Relaxed structures from a DFT study of the reaction C2H2(g) → C2H2* (addition to dangling bonds; one C atom bonds to each site) at the two atoms of one dimer (bare Si and bare Si) on clean Si(001)-2×1

They can include metastable forms and reference structures, such as a clean host or a free molecule. Learned potentials proposed many of the starting structures, and made any amorphous part.

A slab (H32Si112), relaxed in r2SCAN+rVV10 with the first 64 atoms held:
144
Lattice="15.3748 0 0 0 15.3748 0 0 0 22.5" pbc="T T F"
H 1.922 0.789 6
H 5.766 0.789 6
H 9.609 0.789 6
H 13.453 0.789 6
H 1.922 3.055 6
H 5.766 3.055 6
H 9.609 3.055 6
H 13.453 3.055 6
H 1.922 4.633 6
H 5.766 4.633 6
H 9.609 4.633 6
H 13.453 4.633 6
H 1.922 6.899 6
H 5.766 6.899 6
H 9.609 6.899 6
H 13.453 6.899 6
H 1.922 8.476 6
H 5.766 8.476 6
H 9.609 8.476 6
H 13.453 8.476 6
H 1.922 10.742 6
H 5.766 10.742 6
H 9.609 10.742 6
H 13.453 10.742 6
H 1.922 12.32 6
H 5.766 12.32 6
H 9.609 12.32 6
H 13.453 12.32 6
H 1.922 14.586 6
H 5.766 14.586 6
H 9.609 14.586 6
H 13.453 14.586 6
Si 1.922 1.922 6.968
Si 5.766 1.922 6.968
Si 9.609 1.922 6.968
Si 13.453 1.922 6.968
Si 1.922 5.766 6.968
Si 5.766 5.766 6.968
Si 9.609 5.766 6.968
Si 13.453 5.766 6.968
Si 1.922 9.609 6.968
Si 5.766 9.609 6.968
Si 9.609 9.609 6.968
Si 13.453 9.609 6.968
Si 1.922 13.453 6.968
Si 5.766 13.453 6.968
Si 9.609 13.453 6.968
Si 13.453 13.453 6.968
Si 0 1.922 8.327
Si 3.844 1.922 8.327
Si 7.687 1.922 8.327
Si 11.531 1.922 8.327
Si 0 5.766 8.327
Si 3.844 5.766 8.327
Si 7.687 5.766 8.327
Si 11.531 5.766 8.327
Si 0 9.609 8.327
Si 3.844 9.609 8.327
Si 7.687 9.609 8.327
Si 11.531 9.609 8.327
Si 0 13.453 8.327
Si 3.844 13.453 8.327
Si 7.687 13.453 8.327
Si 11.531 13.453 8.327
Si 3.86 0 9.686
Si 7.622 0 9.682
Si 11.547 0 9.685
Si 15.31 0 9.682
Si 3.909 3.844 9.682
Si 7.671 3.844 9.685
Si 11.596 3.844 9.682
Si 15.359 3.844 9.685
Si 3.86 7.687 9.685
Si 7.622 7.687 9.682
Si 11.547 7.687 9.685
Si 15.31 7.687 9.682
Si 3.909 11.531 9.682
Si 7.671 11.531 9.685
Si 11.596 11.531 9.682
Si 15.359 11.531 9.685
Si 1.889 0 10.94
Si 9.577 -0.001 10.939
Si 1.955 3.844 10.939
Si 9.642 3.844 10.939
Si 1.889 7.687 10.94
Si 9.576 7.687 10.94
Si 1.955 11.532 10.939
Si 9.642 11.531 10.94
Si 5.737 0 11.142
Si 13.424 0 11.142
Si 5.794 3.844 11.142
Si 13.482 3.844 11.141
Si 5.737 7.687 11.142
Si 13.424 7.688 11.142
Si 5.795 11.531 11.142
Si 13.482 11.531 11.142
Si 1.921 1.922 12.266
Si 9.609 1.921 12.265
Si 1.921 5.766 12.267
Si 9.609 5.765 12.267
Si 1.921 9.61 12.266
Si 9.609 9.609 12.266
Si 1.922 13.453 12.267
Si 9.609 13.452 12.267
Si 13.453 5.766 12.549
Si 5.765 1.922 12.551
Si 13.453 1.922 12.55
Si 5.765 5.766 12.551
Si 5.765 9.609 12.551
Si 13.453 9.609 12.551
Si 5.766 13.453 12.55
Si 13.453 13.453 12.55
Si 0.106 1.814 13.803
Si 7.795 1.815 13.802
Si 3.736 2.03 13.803
Si 11.424 2.03 13.802
Si 3.736 5.659 13.803
Si 11.425 5.659 13.803
Si 0.106 5.872 13.802
Si 7.793 5.873 13.804
Si 0.106 9.502 13.802
Si 7.794 9.502 13.803
Si 3.736 9.717 13.802
Si 11.424 9.718 13.802
Si 3.737 13.347 13.803
Si 11.424 13.346 13.803
Si 0.106 13.559 13.803
Si 7.794 13.56 13.803
Si 2.851 0.001 14.536
Si 10.538 0.001 14.535
Si 0.991 3.843 14.536
Si 8.681 3.844 14.537
Si 2.849 7.688 14.535
Si 10.539 7.688 14.536
Si 0.993 11.531 14.537
Si 8.679 11.531 14.536
Si 0.627 -0.001 15.262
Si 8.316 0.001 15.261
Si 3.215 3.844 15.263
Si 10.906 3.844 15.262
Si 0.626 7.687 15.261
Si 8.316 7.688 15.263
Si 3.218 11.532 15.263
Si 10.903 11.532 15.262

A slab (H32Si112), relaxed in r2SCAN+rVV10 with the first 64 atoms held:
144
Lattice="15.3748 0 0 0 15.3748 0 0 0 25" pbc="T T F"
H 1.922 0.789 6
H 5.766 0.789 6
H 9.609 0.789 6
H 13.453 0.789 6
H 1.922 3.055 6
H 5.766 3.055 6
H 9.609 3.055 6
H 13.453 3.055 6
H 1.922 4.633 6
H 5.766 4.633 6
H 9.609 4.633 6
H 13.453 4.633 6
H 1.922 6.899 6
H 5.766 6.899 6
H 9.609 6.899 6
H 13.453 6.899 6
H 1.922 8.476 6
H 5.766 8.476 6
H 9.609 8.476 6
H 13.453 8.476 6
H 1.922 10.742 6
H 5.766 10.742 6
H 9.609 10.742 6
H 13.453 10.742 6
H 1.922 12.32 6
H 5.766 12.32 6
H 9.609 12.32 6
H 13.453 12.32 6
H 1.922 14.586 6
H 5.766 14.586 6
H 9.609 14.586 6
H 13.453 14.586 6
Si 1.922 1.922 6.968
Si 5.766 1.922 6.968
Si 9.609 1.922 6.968
Si 13.453 1.922 6.968
Si 1.922 5.766 6.968
Si 5.766 5.766 6.968
Si 9.609 5.766 6.968
Si 13.453 5.766 6.968
Si 1.922 9.609 6.968
Si 5.766 9.609 6.968
Si 9.609 9.609 6.968
Si 13.453 9.609 6.968
Si 1.922 13.453 6.968
Si 5.766 13.453 6.968
Si 9.609 13.453 6.968
Si 13.453 13.453 6.968
Si 0 1.922 8.327
Si 3.844 1.922 8.327
Si 7.687 1.922 8.327
Si 11.531 1.922 8.327
Si 0 5.766 8.327
Si 3.844 5.766 8.327
Si 7.687 5.766 8.327
Si 11.531 5.766 8.327
Si 0 9.609 8.327
Si 3.844 9.609 8.327
Si 7.687 9.609 8.327
Si 11.531 9.609 8.327
Si 0 13.453 8.327
Si 3.844 13.453 8.327
Si 7.687 13.453 8.327
Si 11.531 13.453 8.327
Si 3.859 0 9.686
Si 7.622 0 9.682
Si 11.547 0 9.685
Si 15.31 0 9.682
Si 3.909 3.844 9.681
Si 7.671 3.844 9.685
Si 11.596 3.844 9.682
Si 15.359 3.844 9.685
Si 3.859 7.687 9.685
Si 7.622 7.687 9.682
Si 11.547 7.687 9.686
Si 15.31 7.687 9.682
Si 3.909 11.531 9.681
Si 7.672 11.531 9.685
Si 11.596 11.531 9.682
Si 15.359 11.531 9.685
Si 1.889 0.002 10.941
Si 9.577 -0.001 10.939
Si 1.955 3.846 10.939
Si 9.641 3.844 10.94
Si 1.89 7.688 10.94
Si 9.576 7.687 10.94
Si 1.954 11.533 10.939
Si 9.642 11.531 10.94
Si 5.737 -0.001 11.142
Si 13.424 -0.001 11.142
Si 5.795 3.844 11.142
Si 13.482 3.844 11.142
Si 5.736 7.687 11.142
Si 13.424 7.687 11.142
Si 5.795 11.531 11.142
Si 13.482 11.531 11.142
Si 1.92 1.925 12.267
Si 9.61 1.922 12.264
Si 1.92 5.766 12.268
Si 9.611 5.766 12.268
Si 1.921 9.611 12.265
Si 9.61 9.609 12.266
Si 1.922 13.454 12.268
Si 9.609 13.453 12.268
Si 5.765 1.922 12.55
Si 13.452 1.922 12.551
Si 5.765 5.765 12.551
Si 13.453 5.765 12.551
Si 5.765 9.609 12.551
Si 13.453 9.608 12.551
Si 5.766 13.453 12.551
Si 13.452 13.452 12.551
Si 0.106 1.814 13.804
Si 7.796 1.817 13.798
Si 3.736 2.029 13.801
Si 11.422 2.027 13.801
Si 3.737 5.656 13.803
Si 11.425 5.658 13.806
Si 0.106 5.87 13.804
Si 7.793 5.875 13.804
Si 0.107 9.501 13.803
Si 7.794 9.502 13.802
Si 3.736 9.716 13.801
Si 11.423 9.714 13.802
Si 3.738 13.344 13.804
Si 11.424 13.344 13.805
Si 0.106 13.558 13.804
Si 7.794 13.56 13.803
Si 2.852 -0.001 14.534
Si 0.991 3.841 14.54
Si 8.68 3.847 14.534
Si 2.852 7.685 14.534
Si 10.539 7.686 14.539
Si 0.993 11.53 14.538
Si 8.679 11.531 14.537
Si 10.539 15.372 14.536
Si 0.629 -0.001 15.261
Si 8.316 0.002 15.258
Si 3.216 3.842 15.264
Si 10.903 3.842 15.262
Si 0.629 7.686 15.26
Si 8.314 7.689 15.264
Si 3.217 11.529 15.264
Si 10.902 11.528 15.262

A slab (C2H34Si112), relaxed in r2SCAN+rVV10 with the first 64 atoms held:
148
Lattice="15.3748 0 0 0 15.3748 0 0 0 25" pbc="T T F"
H 1.922 0.789 6
H 5.766 0.789 6
H 9.609 0.789 6
H 13.453 0.789 6
H 1.922 3.055 6
H 5.766 3.055 6
H 9.609 3.055 6
H 13.453 3.055 6
H 1.922 4.633 6
H 5.766 4.633 6
H 9.609 4.633 6
H 13.453 4.633 6
H 1.922 6.899 6
H 5.766 6.899 6
H 9.609 6.899 6
H 13.453 6.899 6
H 1.922 8.476 6
H 5.766 8.476 6
H 9.609 8.476 6
H 13.453 8.476 6
H 1.922 10.742 6
H 5.766 10.742 6
H 9.609 10.742 6
H 13.453 10.742 6
H 1.922 12.32 6
H 5.766 12.32 6
H 9.609 12.32 6
H 13.453 12.32 6
H 1.922 14.586 6
H 5.766 14.586 6
H 9.609 14.586 6
H 13.453 14.586 6
Si 1.922 1.922 6.968
Si 5.766 1.922 6.968
Si 9.609 1.922 6.968
Si 13.453 1.922 6.968
Si 1.922 5.766 6.968
Si 5.766 5.766 6.968
Si 9.609 5.766 6.968
Si 13.453 5.766 6.968
Si 1.922 9.609 6.968
Si 5.766 9.609 6.968
Si 9.609 9.609 6.968
Si 13.453 9.609 6.968
Si 1.922 13.453 6.968
Si 5.766 13.453 6.968
Si 9.609 13.453 6.968
Si 13.453 13.453 6.968
Si 0 1.922 8.327
Si 3.844 1.922 8.327
Si 7.687 1.922 8.327
Si 11.531 1.922 8.327
Si 0 5.766 8.327
Si 3.844 5.766 8.327
Si 7.687 5.766 8.327
Si 11.531 5.766 8.327
Si 0 9.609 8.327
Si 3.844 9.609 8.327
Si 7.687 9.609 8.327
Si 11.531 9.609 8.327
Si 0 13.453 8.327
Si 3.844 13.453 8.327
Si 7.687 13.453 8.327
Si 11.531 13.453 8.327
Si 3.864 0 9.686
Si 7.626 0 9.684
Si 11.548 0 9.683
Si 15.312 0 9.679
Si 3.911 3.844 9.684
Si 7.67 3.842 9.685
Si 11.59 3.845 9.684
Si 15.362 3.843 9.683
Si 3.861 7.687 9.685
Si 7.62 7.688 9.679
Si 11.545 7.687 9.684
Si 15.311 7.688 9.679
Si 3.908 11.532 9.682
Si 7.67 11.532 9.686
Si 11.589 11.529 9.684
Si 15.355 11.529 9.687
Si 1.892 0 10.936
Si 1.956 3.845 10.942
Si 9.634 3.844 10.946
Si 1.89 7.687 10.937
Si 9.573 7.682 10.936
Si 1.952 11.531 10.94
Si 9.635 11.524 10.948
Si 9.582 15.372 10.943
Si 5.741 0.003 11.145
Si 13.426 -0.001 11.136
Si 5.797 3.848 11.148
Si 13.484 3.843 11.134
Si 5.737 7.69 11.143
Si 13.427 7.687 11.134
Si 5.793 11.534 11.144
Si 13.475 11.525 11.144
Si 1.924 1.921 12.265
Si 9.615 1.92 12.268
Si 1.924 5.769 12.269
Si 9.605 5.764 12.264
Si 1.921 9.608 12.266
Si 9.594 9.598 12.265
Si 1.922 13.455 12.265
Si 9.612 13.45 12.269
Si 13.458 1.922 12.541
Si 13.461 5.766 12.536
Si 13.455 13.452 12.543
Si 5.772 1.924 12.556
Si 5.78 5.773 12.557
Si 5.77 9.613 12.55
Si 13.445 9.6 12.556
Si 5.771 13.457 12.555
Si 11.417 5.681 13.741
Si 0.106 1.813 13.797
Si 7.806 1.829 13.806
Si 3.738 2.026 13.804
Si 11.437 2.031 13.797
Si 3.744 5.666 13.803
Si 0.105 5.875 13.801
Si 7.805 5.911 13.822
Si 0.104 9.498 13.801
Si 7.794 9.494 13.809
Si 3.738 9.716 13.801
Si 11.386 9.694 13.771
Si 11.433 13.344 13.797
Si 3.736 13.353 13.802
Si 0.104 13.561 13.797
Si 7.802 13.565 13.811
Si 2.839 0.002 14.537
Si 10.561 0.001 14.541
Si 0.986 3.844 14.531
Si 8.684 3.873 14.518
Si 2.854 7.69 14.544
Si 0.987 11.531 14.53
Si 8.676 11.525 14.524
Si 10.667 7.656 14.823
Si 3.208 3.847 15.249
Si 10.914 3.869 15.208
Si 10.903 11.52 15.228
Si 0.613 0 15.264
Si 8.341 0.01 15.256
Si 0.624 7.686 15.267
Si 8.288 7.712 15.33
Si 3.209 11.534 15.253
C 12.016 8.308 16.491
H 12.518 9.254 16.507
C 11.456 7.225 16.679
H 11.197 6.291 17.149

A slab (C2H34Si112), relaxed in r2SCAN+rVV10 with the first 64 atoms held:
148
Lattice="15.3748 0 0 0 15.3748 0 0 0 25" pbc="T T F"
H 1.922 0.789 6
H 5.766 0.789 6
H 9.609 0.789 6
H 13.453 0.789 6
H 1.922 3.055 6
H 5.766 3.055 6
H 9.609 3.055 6
H 13.453 3.055 6
H 1.922 4.633 6
H 5.766 4.633 6
H 9.609 4.633 6
H 13.453 4.633 6
H 1.922 6.899 6
H 5.766 6.899 6
H 9.609 6.899 6
H 13.453 6.899 6
H 1.922 8.476 6
H 5.766 8.476 6
H 9.609 8.476 6
H 13.453 8.476 6
H 1.922 10.742 6
H 5.766 10.742 6
H 9.609 10.742 6
H 13.453 10.742 6
H 1.922 12.32 6
H 5.766 12.32 6
H 9.609 12.32 6
H 13.453 12.32 6
H 1.922 14.586 6
H 5.766 14.586 6
H 9.609 14.586 6
H 13.453 14.586 6
Si 1.922 1.922 6.968
Si 5.766 1.922 6.968
Si 9.609 1.922 6.968
Si 13.453 1.922 6.968
Si 1.922 5.766 6.968
Si 5.766 5.766 6.968
Si 9.609 5.766 6.968
Si 13.453 5.766 6.968
Si 1.922 9.609 6.968
Si 5.766 9.609 6.968
Si 9.609 9.609 6.968
Si 13.453 9.609 6.968
Si 1.922 13.453 6.968
Si 5.766 13.453 6.968
Si 9.609 13.453 6.968
Si 13.453 13.453 6.968
Si 0 1.922 8.327
Si 3.844 1.922 8.327
Si 7.687 1.922 8.327
Si 11.531 1.922 8.327
Si 0 5.766 8.327
Si 3.844 5.766 8.327
Si 7.687 5.766 8.327
Si 11.531 5.766 8.327
Si 0 9.609 8.327
Si 3.844 9.609 8.327
Si 7.687 9.609 8.327
Si 11.531 9.609 8.327
Si 0 13.453 8.327
Si 3.844 13.453 8.327
Si 7.687 13.453 8.327
Si 11.531 13.453 8.327
Si 3.861 0 9.687
Si 7.624 0 9.682
Si 11.547 0 9.686
Si 15.311 0 9.683
Si 3.903 3.841 9.676
Si 7.674 3.843 9.684
Si 11.589 3.844 9.687
Si 15.357 3.841 9.682
Si 3.861 7.687 9.685
Si 7.636 7.687 9.687
Si 11.55 7.687 9.688
Si 15.309 7.687 9.682
Si 3.902 11.534 9.676
Si 7.674 11.532 9.684
Si 11.588 11.531 9.687
Si 15.357 11.533 9.682
Si 1.891 0 10.942
Si 9.577 0 10.942
Si 1.951 3.841 10.937
Si 1.891 7.687 10.938
Si 1.951 11.533 10.936
Si 9.634 3.854 10.956
Si 9.588 7.687 10.958
Si 9.634 11.521 10.956
Si 5.74 0 11.144
Si 13.426 0 11.144
Si 5.788 3.832 11.125
Si 13.483 3.839 11.138
Si 5.743 7.687 11.135
Si 13.428 7.687 11.147
Si 5.788 11.542 11.125
Si 13.483 11.535 11.138
Si 1.925 1.922 12.268
Si 9.611 1.921 12.27
Si 1.922 5.763 12.262
Si 9.643 5.769 12.29
Si 1.922 9.611 12.262
Si 9.644 9.605 12.289
Si 1.925 13.452 12.268
Si 9.611 13.454 12.271
Si 5.744 5.75 12.524
Si 13.456 5.753 12.546
Si 5.743 9.624 12.524
Si 13.457 9.622 12.546
Si 5.771 1.923 12.551
Si 13.456 1.92 12.553
Si 5.77 13.451 12.551
Si 13.456 13.455 12.552
Si 0.111 1.813 13.807
Si 7.797 1.804 13.811
Si 3.743 2.033 13.801
Si 11.427 2.02 13.809
Si 3.733 5.653 13.797
Si 11.444 5.686 13.81
Si 7.761 5.776 13.774
Si 0.108 5.868 13.795
Si 0.108 9.505 13.795
Si 7.761 9.598 13.772
Si 3.733 9.724 13.797
Si 11.444 9.69 13.808
Si 3.742 13.342 13.801
Si 11.428 13.356 13.809
Si 0.111 13.559 13.806
Si 7.797 13.571 13.812
Si 2.869 0 14.536
Si 10.528 0.001 14.543
Si 0.997 3.843 14.537
Si 8.729 3.804 14.544
Si 2.858 7.688 14.526
Si 0.998 11.53 14.536
Si 8.727 11.57 14.543
Si 8.511 7.688 14.91
Si 10.867 7.688 14.897
Si 0.635 7.687 15.248
Si 10.939 11.526 15.249
Si 0.647 -0.001 15.26
Si 8.302 0 15.28
Si 3.222 3.844 15.266
Si 10.94 3.849 15.25
Si 3.223 11.532 15.267
C 8.992 7.69 16.737
C 10.343 7.69 16.726
H 8.392 7.689 17.645
H 10.947 7.69 17.632

A slab (C2H34Si112), relaxed in r2SCAN+rVV10 with the first 64 atoms held:
148
Lattice="15.3748 0 0 0 15.3748 0 0 0 25" pbc="T T F"
H 1.922 0.789 6
H 5.766 0.789 6
H 9.609 0.789 6
H 13.453 0.789 6
H 1.922 3.055 6
H 5.766 3.055 6
H 9.609 3.055 6
H 13.453 3.055 6
H 1.922 4.633 6
H 5.766 4.633 6
H 9.609 4.633 6
H 13.453 4.633 6
H 1.922 6.899 6
H 5.766 6.899 6
H 9.609 6.899 6
H 13.453 6.899 6
H 1.922 8.476 6
H 5.766 8.476 6
H 9.609 8.476 6
H 13.453 8.476 6
H 1.922 10.742 6
H 5.766 10.742 6
H 9.609 10.742 6
H 13.453 10.742 6
H 1.922 12.32 6
H 5.766 12.32 6
H 9.609 12.32 6
H 13.453 12.32 6
H 1.922 14.586 6
H 5.766 14.586 6
H 9.609 14.586 6
H 13.453 14.586 6
Si 1.922 1.922 6.968
Si 5.766 1.922 6.968
Si 9.609 1.922 6.968
Si 13.453 1.922 6.968
Si 1.922 5.766 6.968
Si 5.766 5.766 6.968
Si 9.609 5.766 6.968
Si 13.453 5.766 6.968
Si 1.922 9.609 6.968
Si 5.766 9.609 6.968
Si 9.609 9.609 6.968
Si 13.453 9.609 6.968
Si 1.922 13.453 6.968
Si 5.766 13.453 6.968
Si 9.609 13.453 6.968
Si 13.453 13.453 6.968
Si 0 1.922 8.327
Si 3.844 1.922 8.327
Si 7.687 1.922 8.327
Si 11.531 1.922 8.327
Si 0 5.766 8.327
Si 3.844 5.766 8.327
Si 7.687 5.766 8.327
Si 11.531 5.766 8.327
Si 0 9.609 8.327
Si 3.844 9.609 8.327
Si 7.687 9.609 8.327
Si 11.531 9.609 8.327
Si 0 13.453 8.327
Si 3.844 13.453 8.327
Si 7.687 13.453 8.327
Si 11.531 13.453 8.327
Si 7.613 0.003 9.675
Si 11.543 0.005 9.684
Si 15.307 0.006 9.68
Si 3.882 3.838 9.674
Si 7.642 3.83 9.667
Si 11.579 3.843 9.683
Si 15.34 3.848 9.688
Si 3.863 7.688 9.683
Si 7.639 7.699 9.694
Si 11.55 7.692 9.687
Si 15.312 7.69 9.683
Si 0.011 11.539 9.672
Si 3.932 11.528 9.684
Si 7.714 11.513 9.714
Si 11.59 11.526 9.692
Si 3.853 15.373 9.682
Si 1.884 0.001 10.939
Si 9.603 3.796 10.911
Si 1.933 3.851 10.941
Si 1.893 7.689 10.938
Si 1.976 11.539 10.938
Si 9.566 15.365 10.927
Si 9.598 7.696 10.968
Si 9.677 11.442 11.03
Si 13.422 0.037 11.138
Si 5.765 3.814 11.116
Si 5.74 7.682 11.137
Si 13.427 7.721 11.143
Si 13.509 11.582 11.101
Si 5.727 15.357 11.134
Si 13.461 3.879 11.151
Si 5.821 11.507 11.151
Si 9.545 5.72 12.179
Si 9.596 13.439 12.232
Si 1.904 1.926 12.26
Si 9.586 1.9 12.286
Si 1.892 5.772 12.275
Si 1.961 9.614 12.257
Si 1.926 13.458 12.273
Si 5.743 1.901 12.54
Si 5.715 5.731 12.5
Si 9.706 9.52 12.461
Si 13.515 9.687 12.499
Si 5.767 13.437 12.543
Si 13.467 13.493 12.53
Si 13.434 1.959 12.561
Si 13.422 5.808 12.566
Si 5.811 9.584 12.578
Si 11.306 5.657 13.672
Si 7.736 5.787 13.711
Si 11.413 13.491 13.725
Si 7.75 1.744 13.82
Si 0.095 1.836 13.8
Si 3.718 2.024 13.791
Si 11.409 2.11 13.835
Si 3.718 5.65 13.795
Si 0.077 5.9 13.824
Si 0.144 9.529 13.774
Si 3.767 9.709 13.804
Si 3.746 13.343 13.809
Si 7.801 13.506 13.773
Si 0.106 13.581 13.809
Si 7.817 9.399 13.903
Si 11.623 9.841 13.913
Si 10.501 0.099 14.52
Si 8.631 3.776 14.492
Si 0.978 3.867 14.537
Si 2.86 7.688 14.534
Si 8.689 11.478 14.528
Si 1.009 11.556 14.531
Si 2.847 15.369 14.536
Si 10.356 7.26 15.063
Si 10.9 11.718 15.183
Si 0.623 0.021 15.263
Si 3.203 3.84 15.257
Si 10.833 3.918 15.271
Si 0.632 7.721 15.259
Si 3.231 11.527 15.261
Si 8.286 15.314 15.275
Si 8.043 7.494 15.352
C 12.193 8.964 15.506
H 13.026 9.532 15.936
C 11.62 7.961 16.183
H 11.937 7.647 17.173
